Relaxed structures from a DFT study of gaseous V(O)H2; name: dihydridooxovanadium

They can include metastable forms and fragments. An ion may have rearranged or come apart. Learned potentials proposed many of the starting structures.

The neutral form of V(O)H2 (2 H, 1 O and 1 V atoms, doublet), relaxed in ωB97X-D3(BJ):
4
pbc="F F F"
V -0.154 -0.372 -0.224
O -0.252 0.835 -1.183
H -1.009 0.013 1.132
H 1.415 -0.476 0.275

The cation of V(O)H2 (2 H, 1 O and 1 V atoms, charge +1, triplet), relaxed in ωB97X-D3(BJ):
4
pbc="F F F"
V -0.679 -0.066 -0.7
O 0.193 0.857 -1.543
H 0.058 -0.095 1.271
H 0.428 -0.695 0.973

The anion of V(O)H2 (2 H, 1 O and 1 V atoms, charge -1, triplet), relaxed in ωB97X-D3(BJ):
4
pbc="F F F"
V -0.006 0.017 -0.026
O -0.3 0.874 -1.353
H -1.289 -0.136 1.21
H 1.594 -0.755 0.168
